Relaxed point defects in Pb9TiO11 (P4)

Each is one defect in a periodic cell, named by the atoms that it adds and removes. Nearby atoms may have rearranged, and its site needn't be the most stable one. Unless it was free, the lattice is the bulk crystal's, which may come from another functional.

F in place of one O atom (FO32Pb27Ti3, charge +1), loosely relaxed in r2SCAN+rVV10:
63
Lattice="0 8.9592 4.7413 -8.9592 0 4.7413 8.9592 0 9.4826" pbc="T T T"
Pb -0.014 0.017 0.209
Pb -2.736 0.875 2.637
Pb 0.854 2.756 2.673
O -3.688 2.775 3.701
O 1.749 1.001 3.817
O -0.989 1.787 3.801
O -4.476 0.032 3.923
O -0.026 4.49 3.94
Pb -0.005 0.005 4.964
Pb -5.407 1.875 5.003
Pb -1.878 3.564 5.013
Pb 3.528 1.789 5.091
Pb 1.781 5.439 5.087
F -4.487 4.497 6.422
Pb 6.244 0.804 7.334
Pb -2.745 0.863 7.434
Pb 0.816 2.707 7.362
Pb -0.876 6.227 7.427
Pb 2.715 8.146 7.377
Ti 4.477 4.47 7.693
O 5.276 2.759 8.297
O 2.774 3.675 8.313
Ti -4.485 4.486 8.294
O 3.687 6.179 8.312
O 1.763 0.971 8.51
O -7.988 7.201 8.539
O 0.983 7.204 8.527
O -1.774 8.002 8.549
O -0.986 1.751 8.576
O -3.683 2.754 8.587
O -6.225 3.69 8.582
O 0.013 4.456 8.649
O -2.749 5.293 8.592
O -5.289 6.23 8.59
Pb 3.586 1.898 9.673
Pb 7.057 3.562 9.657
Pb 1.937 5.374 9.695
Pb 5.391 7.009 9.686
Pb -1.779 3.539 9.831
Pb -3.54 7.188 9.828
O -4.493 4.484 10.665
O 4.484 4.51 10.828
Pb 0.882 2.723 12.093
Pb -0.822 6.239 12.074
Pb 8.097 6.213 12.124
Pb 2.747 8.082 12.109
Ti 4.481 4.492 12.567
O -2.768 5.257 13.034
O -0.979 1.747 13.219
O 2.763 3.686 13.166
O 6.19 5.281 13.187
O 3.682 6.195 13.196
O -1.749 7.961 13.248
O 1.775 0.982 13.278
O -0.001 4.479 13.34
O 1 7.177 13.256
O 7.195 7.96 13.277
O -4.502 8.945 13.409
O 4.499 8.95 13.361
Pb 0.019 8.929 14.433
Pb 1.836 5.389 14.461
Pb 5.401 7.113 14.481
Pb 2.741 8.095 16.894

Bi in place of one Pb atom (BiO33Pb26Ti3, charge +1), loosely relaxed in r2SCAN+rVV10:
63
Lattice="0 8.9592 4.7413 -8.9592 0 4.7413 8.9592 0 9.4826" pbc="T T T"
Pb -2.763 0.746 2.654
Bi 0.819 2.716 2.784
O -3.689 2.769 3.613
O -0.985 1.76 3.769
O -4.504 0 3.93
O 1.69 1.077 3.853
O 0.017 4.366 3.922
Pb -5.389 1.895 4.98
Pb -1.962 3.574 4.999
Pb 0.013 8.931 4.967
Pb 3.683 2.169 5.133
Pb 2.147 5.35 5.113
O -4.484 4.493 6.085
Pb -0.834 6.259 7.332
Pb -2.742 0.847 7.353
Pb 6.209 0.866 7.433
Pb 0.795 2.767 7.423
Pb 2.788 8.173 7.492
Ti -4.469 4.497 7.849
O -3.677 2.73 8.303
O -6.301 3.654 8.303
O -2.731 5.303 8.286
O -5.307 6.246 8.323
O 1.742 0.98 8.502
O -1.003 1.77 8.522
O 5.264 2.72 8.583
O 2.731 3.697 8.568
O -0.04 4.547 8.645
O 3.717 6.23 8.572
O -7.956 7.219 8.576
O 1.014 7.241 8.571
O -1.75 7.947 8.552
O -4.432 0.038 8.707
Ti 4.475 4.486 8.712
Pb -0.008 0.019 9.676
Pb -2.035 3.621 9.742
Pb -0.05 8.941 9.728
Pb 3.491 1.702 9.795
Pb 7.241 3.487 9.83
Pb 1.687 5.444 9.812
Pb -3.607 6.929 9.764
Pb 5.457 7.267 9.838
O -4.557 4.443 10.201
O 4.485 4.46 10.635
Pb 0.829 2.703 12.1
Pb 2.695 8.123 12.07
Pb -0.865 6.184 12.2
Pb 8.219 6.238 12.156
Ti 4.496 4.455 12.482
O 3.72 6.149 13.048
O 2.814 3.688 13.053
O 6.195 5.239 13.081
O 1.735 1.029 13.302
O -0.993 1.752 13.276
O -2.706 5.237 13.349
O 1.004 7.18 13.272
O -1.752 7.963 13.291
O 7.201 7.964 13.257
O 0.051 4.417 13.422
O 4.431 8.914 13.372
Pb 1.97 5.376 14.449
Pb 5.386 7.017 14.438
Pb 2.71 8.123 16.872

Bi in place of one Pb atom (BiO33Pb26Ti3, charge -1), loosely relaxed in r2SCAN+rVV10:
63
Lattice="0 8.9592 4.7413 -8.9592 0 4.7413 8.9592 0 9.4826" pbc="T T T"
Pb 0.059 0.099 0.288
Pb -2.774 0.854 2.697
Bi 0.737 2.773 3.292
O 1.838 0.72 3.627
O -3.755 2.803 3.701
O -4.462 0.038 4.007
O -1.185 1.669 3.991
O -0.175 4.787 4.109
Pb 3.541 1.858 4.885
Pb 1.97 5.446 5.006
Pb -5.456 1.951 5.079
Pb -2.076 3.658 5.104
O -4.375 4.557 6.033
Pb -2.7 0.795 7.347
Pb -0.816 6.162 7.33
Pb 2.828 7.988 7.298
Pb 6.25 0.861 7.393
Pb 0.84 2.697 7.352
Ti -4.401 4.523 7.791
Ti 4.527 4.453 7.867
O -3.658 2.754 8.344
O -6.084 3.801 8.319
O 5.3 2.736 8.44
O 2.77 3.661 8.394
O -2.695 5.253 8.437
O -5.168 6.258 8.404
O 1.024 7.065 8.428
O 1.769 0.956 8.543
O -0.998 1.698 8.538
O 3.713 6.171 8.473
O -1.715 7.913 8.485
O 4.482 0.011 8.618
O -0.012 4.427 8.64
O -7.866 7.278 8.568
Pb 3.573 1.884 9.737
Pb -1.882 3.52 9.73
Pb 1.891 5.341 9.728
Pb 0.067 8.815 9.652
Pb 7.164 3.553 9.827
Pb -3.499 7.056 9.759
Pb 5.413 7.051 9.769
O -4.413 4.493 10.87
O 4.397 4.497 10.85
Pb 0.857 2.766 12.131
Pb -0.856 6.202 12.132
Pb 2.726 8.102 12.117
Pb 8.118 6.318 12.184
Ti 4.422 4.523 12.59
O 6.128 5.339 13.13
O 2.704 3.727 13.208
O -2.733 5.273 13.195
O 3.632 6.244 13.184
O 1.792 1.046 13.28
O -0.959 1.791 13.289
O 0.974 7.194 13.273
O -1.74 7.936 13.29
O 7.229 8.038 13.349
O -4.421 8.916 13.343
O -0.005 4.496 13.409
Pb 5.372 7.11 14.494
Pb 0.01 8.937 14.457
Pb 1.841 5.389 14.552
Pb 2.796 8.171 16.9

Bi in place of one Pb atom (BiO33Pb26Ti3, atomic moments summing to 0.7 μB), loosely relaxed in r2SCAN+rVV10:
63
Lattice="0 8.9592 4.7413 -8.9592 0 4.7413 8.9592 0 9.4826" pbc="T T T"
Pb 0.036 0.069 0.245
Pb -2.779 0.847 2.687
Bi 0.787 2.75 3.033
O -3.718 2.785 3.714
O 1.816 0.856 3.771
O -1.069 1.724 3.87
O -4.482 0.019 3.972
O -0.077 4.644 3.981
Pb -5.435 1.928 5.049
Pb 3.628 1.866 4.995
Pb 1.944 5.455 5.026
Pb -2.02 3.637 5.074
O -4.408 4.499 6.093
Pb -2.711 0.808 7.368
Pb 6.243 0.844 7.404
Pb 0.854 2.711 7.36
Pb -0.826 6.2 7.353
Pb 2.791 8.062 7.374
Ti -4.432 4.496 7.841
Ti 4.512 4.463 7.852
O 5.296 2.746 8.439
O -3.662 2.751 8.404
O -6.145 3.723 8.418
O 2.774 3.671 8.402
O -2.72 5.264 8.433
O -5.228 6.22 8.427
O 3.707 6.186 8.45
O 1.77 0.979 8.53
O -0.985 1.735 8.513
O 1.002 7.139 8.489
O -1.749 7.939 8.513
O 4.483 0.002 8.642
O 0.005 4.448 8.616
O -7.912 7.258 8.567
Pb 3.573 1.888 9.743
Pb -1.857 3.543 9.734
Pb 1.9 5.358 9.733
Pb 0.009 8.852 9.685
Pb 7.115 3.561 9.777
Pb 5.417 7.05 9.764
Pb -3.537 7.057 9.763
O -4.441 4.482 10.854
O 4.44 4.498 10.855
Pb 0.849 2.755 12.123
Pb -0.836 6.209 12.13
Pb 2.738 8.106 12.129
Pb 8.113 6.305 12.17
Ti 4.446 4.51 12.593
O 2.732 3.711 13.187
O -2.735 5.27 13.181
O 6.166 5.314 13.164
O 3.658 6.224 13.192
O 1.776 1.03 13.269
O -0.976 1.781 13.278
O 0.994 7.192 13.283
O -1.742 7.951 13.274
O 7.214 8.009 13.343
O -0.001 4.49 13.4
O -4.434 8.942 13.384
Pb 0.011 8.953 14.425
Pb 1.863 5.39 14.523
Pb 5.374 7.092 14.51
Pb 2.758 8.155 16.889
